Relaxed surfaces of Ni17Mn7Sn8 (Fm-3m)

Miller indices refer to the conventional cell with roughly a = 12.0 Å. A slab's termination, or an adsorbate's site, needn't be the most stable one. Unless it was free, the lattice is the bulk crystal's, which may come from another functional.

A (110) slab (14 Mn, 34 Ni and 16 Sn atoms, net moment 63.9 μB), relaxed in RPBE with the first 32 atoms held:
64
Lattice="8.6336 0 0 0 12.2097 0 0 0 20.785" pbc="T T F"
Mn 0 0 9.328
Mn 4.317 0 9.328
Ni 2.173 1.516 9.328
Ni 6.461 1.516 9.328
Sn 0 3.052 9.328
Sn 4.317 3.095 9.328
Ni 2.141 4.566 9.328
Ni 6.493 4.566 9.328
Mn 0 6.105 9.328
Ni 4.317 6.105 9.328
Ni 2.141 7.643 9.328
Ni 6.493 7.643 9.328
Sn 4.317 9.115 9.328
Sn 0 9.157 9.328
Ni 2.173 10.694 9.328
Ni 6.461 10.694 9.328
Sn 2.129 0 11.516
Sn 6.505 0 11.516
Ni 0 1.539 11.469
Ni 4.317 1.516 11.472
Mn 2.158 3.052 11.487
Mn 6.475 3.052 11.487
Ni 0 4.589 11.501
Ni 4.317 4.566 11.504
Sn 2.188 6.105 11.457
Sn 6.445 6.105 11.457
Ni 0 7.621 11.501
Ni 4.317 7.643 11.504
Mn 2.158 9.157 11.487
Mn 6.475 9.157 11.487
Ni 0 10.671 11.469
Ni 4.317 10.694 11.472
Sn 2.159 0 6.962
Sn 6.475 0 6.962
Sn 2.161 6.105 6.982
Sn 6.473 6.105 6.982
Mn 2.17 3.052 7.162
Mn 6.464 3.052 7.162
Mn 2.17 9.157 7.162
Mn 6.464 9.157 7.162
Ni 0 1.472 7.296
Ni 4.317 1.469 7.312
Ni 0 4.639 7.294
Ni 4.317 4.657 7.326
Ni 0 7.571 7.294
Ni 4.317 7.553 7.326
Ni 0 10.738 7.296
Ni 4.317 10.74 7.312
Ni 0 0 13.468
Ni 2.164 1.567 13.532
Ni 6.47 1.567 13.532
Ni 2.142 4.521 13.503
Ni 6.491 4.521 13.503
Ni 2.142 7.688 13.503
Ni 6.491 7.688 13.503
Ni 2.164 10.642 13.532
Ni 6.47 10.642 13.532
Mn 4.317 0 13.634
Mn 0 6.105 13.64
Mn 4.317 6.105 13.648
Sn 0 2.997 13.839
Sn 4.317 3.056 13.834
Sn 0 9.213 13.839
Sn 4.317 9.154 13.834

A (110) slab (14 Mn, 34 Ni and 16 Sn atoms, net moment 63.8 μB), relaxed in RPBE with the first 32 atoms held:
64
Lattice="8.6336 0 0 0 12.2097 0 0 0 20.785" pbc="T T F"
Sn 2.159 0 5.712
Sn 6.475 0 5.712
Sn 2.161 6.105 5.732
Sn 6.473 6.105 5.732
Mn 2.17 3.052 5.912
Mn 6.464 3.052 5.912
Mn 2.17 9.157 5.912
Mn 6.464 9.157 5.912
Ni 0 1.472 6.046
Ni 0 4.639 6.044
Ni 0 7.571 6.044
Ni 0 10.738 6.046
Ni 4.317 1.469 6.062
Ni 4.317 4.657 6.076
Ni 4.317 7.553 6.076
Ni 4.317 10.74 6.062
Mn 0 0 8.078
Mn 4.317 0 8.078
Ni 2.173 1.516 8.078
Ni 6.461 1.516 8.078
Sn 0 3.052 8.078
Sn 4.317 3.095 8.078
Ni 2.141 4.566 8.078
Ni 6.493 4.566 8.078
Mn 0 6.105 8.078
Ni 4.317 6.105 8.078
Ni 2.141 7.643 8.078
Ni 6.493 7.643 8.078
Sn 4.317 9.115 8.078
Sn 0 9.157 8.078
Ni 2.173 10.694 8.078
Ni 6.461 10.694 8.078
Sn 2.115 0 10.219
Sn 6.518 0 10.219
Mn 2.167 3.051 10.208
Mn 6.466 3.051 10.208
Sn 2.19 6.105 10.195
Sn 6.444 6.105 10.195
Mn 2.167 9.158 10.208
Mn 6.466 9.158 10.208
Ni 4.317 1.56 10.273
Ni 0 1.651 10.269
Ni 0 4.534 10.313
Ni 4.317 4.516 10.299
Ni 0 7.676 10.313
Ni 4.317 7.693 10.299
Ni 0 10.558 10.269
Ni 4.317 10.65 10.273
Ni 0 0 12.159
Ni 2.162 1.563 12.246
Ni 6.471 1.563 12.246
Ni 2.142 4.507 12.238
Ni 6.492 4.507 12.238
Ni 2.142 7.703 12.238
Ni 6.492 7.703 12.238
Ni 2.162 10.647 12.246
Ni 6.471 10.647 12.246
Mn 4.317 0 12.371
Mn 0 6.105 12.39
Mn 4.317 6.105 12.393
Sn 0 2.992 12.65
Sn 4.317 3.05 12.621
Sn 0 9.218 12.65
Sn 4.317 9.16 12.621

A (110) slab with C added as an adsorbate (1 C, 14 Mn, 34 Ni and 16 Sn atoms, net moment 62.2 μB), relaxed in RPBE with the first 32 atoms held:
65
Lattice="8.6336 0 0 0 12.2097 0 0 0 20.785" pbc="T T F"
Sn 0 2.997 5.696
Sn 4.317 3.056 5.701
Sn 0 9.213 5.696
Sn 4.317 9.154 5.701
Mn 4.317 0 5.901
Mn 0 6.105 5.895
Mn 4.317 6.105 5.887
Ni 2.164 1.567 6.003
Ni 6.47 1.567 6.003
Ni 2.142 4.521 6.032
Ni 6.491 4.521 6.032
Ni 2.142 7.688 6.032
Ni 6.491 7.688 6.032
Ni 2.164 10.642 6.003
Ni 6.47 10.642 6.003
Ni 0 0 6.067
Sn 2.129 0 8.019
Sn 6.505 0 8.019
Mn 2.158 3.052 8.048
Mn 6.475 3.052 8.048
Ni 0 4.589 8.034
Ni 4.317 4.566 8.031
Ni 0 7.621 8.034
Ni 4.317 7.643 8.031
Mn 2.158 9.157 8.048
Mn 6.475 9.157 8.048
Ni 0 1.539 8.066
Ni 4.317 1.516 8.063
Sn 2.188 6.105 8.078
Sn 6.445 6.105 8.078
Ni 0 10.671 8.066
Ni 4.317 10.694 8.063
Ni 4.317 6.102 10.048
Mn 0 0.013 10.207
Sn 0 3.071 10.201
Sn 4.317 3.082 10.156
Mn 0 6.096 10.199
Sn 0 9.131 10.157
Sn 4.317 9.141 10.162
Ni 2.153 10.746 10.24
Ni 6.48 10.746 10.24
Mn 4.317 12.202 10.159
Ni 2.176 1.479 10.287
Ni 6.458 1.479 10.287
Ni 2.172 4.655 10.335
Ni 6.462 4.655 10.335
Ni 2.176 7.541 10.293
Ni 6.457 7.541 10.293
Ni 4.317 7.525 12.122
Ni 0 1.528 12.243
Ni 4.317 4.844 12.222
Ni 0 7.623 12.232
Ni 0 10.659 12.211
Ni 4.317 10.738 12.192
Ni 4.317 1.263 12.326
Ni 0 4.605 12.254
Mn 2.323 3.061 12.433
Mn 6.311 3.061 12.433
Mn 2.194 9.149 12.355
Mn 6.44 9.149 12.355
Sn 2.106 6.146 12.647
Sn 6.528 6.146 12.647
Sn 2.098 12.162 12.601
Sn 6.536 12.162 12.601
C 4.317 3.068 12.764

A (110) slab with O added as an adsorbate (14 Mn, 34 Ni, 1 O and 16 Sn atoms, net moment 64.4 μB), relaxed in RPBE with the first 32 atoms held:
65
Lattice="8.6336 0 0 0 12.2097 0 0 0 20.785" pbc="T T F"
Sn 0 2.997 5.696
Sn 4.317 3.056 5.701
Sn 0 9.213 5.696
Sn 4.317 9.154 5.701
Mn 4.317 0 5.901
Mn 0 6.105 5.895
Mn 4.317 6.105 5.887
Ni 2.164 1.567 6.003
Ni 6.47 1.567 6.003
Ni 2.142 4.521 6.032
Ni 6.491 4.521 6.032
Ni 2.142 7.688 6.032
Ni 6.491 7.688 6.032
Ni 2.164 10.642 6.003
Ni 6.47 10.642 6.003
Ni 0 0 6.067
Sn 2.129 0 8.019
Sn 6.505 0 8.019
Mn 2.158 3.052 8.048
Mn 6.475 3.052 8.048
Ni 0 4.589 8.034
Ni 4.317 4.566 8.031
Ni 0 7.621 8.034
Ni 4.317 7.643 8.031
Mn 2.158 9.157 8.048
Mn 6.475 9.157 8.048
Ni 0 1.539 8.066
Ni 4.317 1.516 8.063
Sn 2.188 6.105 8.078
Sn 6.445 6.105 8.078
Ni 0 10.671 8.066
Ni 4.317 10.694 8.063
Ni 4.292 6.071 10.068
Sn 4.295 9.141 10.146
Mn 4.294 0.03 10.184
Sn 4.297 3.084 10.198
Sn 8.61 3.077 10.162
Mn 8.614 6.114 10.169
Sn 8.611 9.135 10.178
Ni 2.146 10.75 10.239
Ni 6.44 10.754 10.24
Mn 8.615 12.2 10.165
Ni 2.122 1.505 10.3
Ni 6.463 1.5 10.299
Ni 2.165 7.538 10.288
Ni 6.419 7.538 10.287
Ni 2.133 4.631 10.359
Ni 6.451 4.635 10.355
Ni 4.277 7.551 12.114
Ni 8.596 1.29 12.247
Ni 4.28 1.527 12.241
Ni 4.275 4.649 12.186
Ni 8.595 7.559 12.222
Ni 4.28 10.702 12.184
Ni 8.597 10.737 12.197
Ni 8.593 4.84 12.28
Mn 2.131 9.151 12.344
Mn 6.434 9.152 12.342
Mn 1.952 3.062 12.541
Mn 6.606 3.061 12.535
Sn 2.171 12.169 12.598
Sn 6.39 12.168 12.601
Sn 2.168 6.153 12.657
Sn 6.385 6.153 12.65
O 8.588 3.059 13.174

A (110) slab with O added as an adsorbate (14 Mn, 34 Ni, 1 O and 16 Sn atoms, net moment 64.3 μB), relaxed in RPBE with the first 32 atoms held:
65
Lattice="8.6336 0 0 0 12.2097 0 0 0 20.785" pbc="T T F"
Sn 0 2.997 5.696
Sn 4.317 3.056 5.701
Sn 0 9.213 5.696
Sn 4.317 9.154 5.701
Mn 4.317 0 5.901
Mn 0 6.105 5.895
Mn 4.317 6.105 5.887
Ni 2.164 1.567 6.003
Ni 6.47 1.567 6.003
Ni 2.142 4.521 6.032
Ni 6.491 4.521 6.032
Ni 2.142 7.688 6.032
Ni 6.491 7.688 6.032
Ni 2.164 10.642 6.003
Ni 6.47 10.642 6.003
Ni 0 0 6.067
Sn 2.129 0 8.019
Sn 6.505 0 8.019
Mn 2.158 3.052 8.048
Mn 6.475 3.052 8.048
Ni 0 4.589 8.034
Ni 4.317 4.566 8.031
Ni 0 7.621 8.034
Ni 4.317 7.643 8.031
Mn 2.158 9.157 8.048
Mn 6.475 9.157 8.048
Ni 0 1.539 8.066
Ni 4.317 1.516 8.063
Sn 2.188 6.105 8.078
Sn 6.445 6.105 8.078
Ni 0 10.671 8.066
Ni 4.317 10.694 8.063
Ni 4.308 6.121 10.045
Mn 4.309 0 10.148
Sn 4.307 9.128 10.145
Ni 2.146 1.457 10.242
Ni 6.469 1.459 10.24
Sn 4.307 3.066 10.168
Sn 8.625 3.079 10.155
Mn 8.625 6.119 10.21
Sn 8.626 9.139 10.203
Mn 8.625 12.189 10.214
Ni 2.173 4.673 10.292
Ni 6.44 4.672 10.29
Ni 2.164 7.575 10.343
Ni 6.45 7.577 10.342
Ni 2.171 10.712 10.297
Ni 6.444 10.71 10.297
Ni 4.302 4.714 12.111
Ni 4.302 1.434 12.181
Ni 8.619 1.56 12.208
Ni 8.619 4.574 12.231
Ni 4.302 7.386 12.157
Ni 4.302 10.923 12.244
Mn 2.188 3.059 12.348
Mn 6.419 3.059 12.348
Ni 8.619 7.623 12.272
Ni 8.619 10.659 12.259
Mn 2.332 9.147 12.53
Mn 6.273 9.147 12.531
Sn 2.08 0.039 12.601
Sn 6.525 0.039 12.599
Sn 2.088 6.064 12.646
Sn 6.515 6.064 12.642
O 4.301 9.131 13.156

A (110) slab with O added as an adsorbate (14 Mn, 34 Ni, 1 O and 16 Sn atoms, net moment 63 μB), relaxed in RPBE with the first 32 atoms held:
65
Lattice="8.6336 0 0 0 12.2097 0 0 0 20.785" pbc="T T F"
Sn 2.159 0 5.712
Sn 6.475 0 5.712
Sn 2.161 6.105 5.732
Sn 6.473 6.105 5.732
Mn 2.17 3.052 5.912
Mn 6.464 3.052 5.912
Mn 2.17 9.157 5.912
Mn 6.464 9.157 5.912
Ni 0 1.472 6.046
Ni 0 4.639 6.044
Ni 0 7.571 6.044
Ni 0 10.738 6.046
Ni 4.317 1.469 6.062
Ni 4.317 4.657 6.076
Ni 4.317 7.553 6.076
Ni 4.317 10.74 6.062
Mn 0 0 8.078
Mn 4.317 0 8.078
Ni 2.173 1.516 8.078
Ni 6.461 1.516 8.078
Sn 0 3.052 8.078
Sn 4.317 3.095 8.078
Ni 2.141 4.566 8.078
Ni 6.493 4.566 8.078
Mn 0 6.105 8.078
Ni 4.317 6.105 8.078
Ni 2.141 7.643 8.078
Ni 6.493 7.643 8.078
Sn 4.317 9.115 8.078
Sn 0 9.157 8.078
Ni 2.173 10.694 8.078
Ni 6.461 10.694 8.078
Sn 2.1 0 10.236
Mn 2.189 3.03 10.244
Mn 6.473 3.071 10.194
Sn 2.205 6.105 10.182
Sn 6.484 6.105 10.185
Mn 6.473 9.139 10.194
Mn 2.189 9.18 10.244
Sn 6.537 0 10.254
Ni 4.333 1.529 10.292
Ni 8.63 1.666 10.251
Ni 0.037 4.539 10.307
Ni 4.336 4.551 10.263
Ni 0.037 7.67 10.307
Ni 4.336 7.658 10.263
Ni 8.63 10.543 10.251
Ni 4.333 10.68 10.292
Ni 0.009 0 12.117
Ni 6.542 1.644 12.236
Ni 2.222 4.533 12.236
Ni 6.597 4.536 12.233
Ni 2.222 7.676 12.236
Ni 6.597 7.674 12.233
Ni 6.542 10.566 12.236
Mn 4.455 0 12.446
Ni 2.271 1.541 12.393
Mn 0.076 6.105 12.4
Mn 4.392 6.105 12.386
Ni 2.271 10.669 12.393
Sn 0.104 2.998 12.625
Sn 4.401 3.12 12.583
Sn 4.401 9.089 12.583
Sn 0.104 9.212 12.625
O 2.881 0 13.396

A (110) slab (14 Mn, 34 Ni and 16 Sn atoms, net moment 64 μB), relaxed in RPBE with the first 32 atoms held:
64
Lattice="8.6336 0 0 0 12.2097 0 0 0 20.785" pbc="T T F"
Sn 0 2.997 5.696
Sn 4.317 3.056 5.701
Sn 0 9.213 5.696
Sn 4.317 9.154 5.701
Mn 4.317 0 5.901
Mn 0 6.105 5.895
Mn 4.317 6.105 5.887
Ni 2.164 1.567 6.003
Ni 6.47 1.567 6.003
Ni 2.142 4.521 6.032
Ni 6.491 4.521 6.032
Ni 2.142 7.688 6.032
Ni 6.491 7.688 6.032
Ni 2.164 10.642 6.003
Ni 6.47 10.642 6.003
Ni 0 0 6.067
Sn 2.129 0 8.019
Sn 6.505 0 8.019
Mn 2.158 3.052 8.048
Mn 6.475 3.052 8.048
Ni 0 4.589 8.034
Ni 4.317 4.566 8.031
Ni 0 7.621 8.034
Ni 4.317 7.643 8.031
Mn 2.158 9.157 8.048
Mn 6.475 9.157 8.048
Ni 0 1.539 8.066
Ni 4.317 1.516 8.063
Sn 2.188 6.105 8.078
Sn 6.445 6.105 8.078
Ni 0 10.671 8.066
Ni 4.317 10.694 8.063
Ni 4.311 6.105 10.036
Mn 4.311 0 10.152
Mn 8.628 -0.001 10.186
Sn 4.311 3.072 10.18
Sn 8.628 3.076 10.183
Mn 8.628 6.106 10.183
Sn 4.311 9.137 10.182
Sn 8.628 9.134 10.184
Ni 2.157 1.455 10.263
Ni 6.464 1.455 10.262
Ni 2.174 4.676 10.315
Ni 6.446 4.676 10.315
Ni 2.174 7.535 10.317
Ni 6.446 7.535 10.316
Ni 2.158 10.754 10.264
Ni 6.463 10.753 10.264
Ni 4.308 4.731 12.124
Ni 4.308 7.477 12.125
Ni 4.308 1.429 12.191
Ni 8.625 1.484 12.206
Ni 8.625 4.651 12.229
Ni 8.625 7.559 12.23
Ni 8.625 10.725 12.208
Ni 4.308 10.784 12.192
Mn 2.175 3.06 12.357
Mn 6.442 3.06 12.356
Mn 2.178 9.149 12.36
Mn 6.44 9.149 12.36
Sn 2.135 0 12.625
Sn 6.481 0 12.625
Sn 2.14 6.104 12.68
Sn 6.476 6.104 12.679
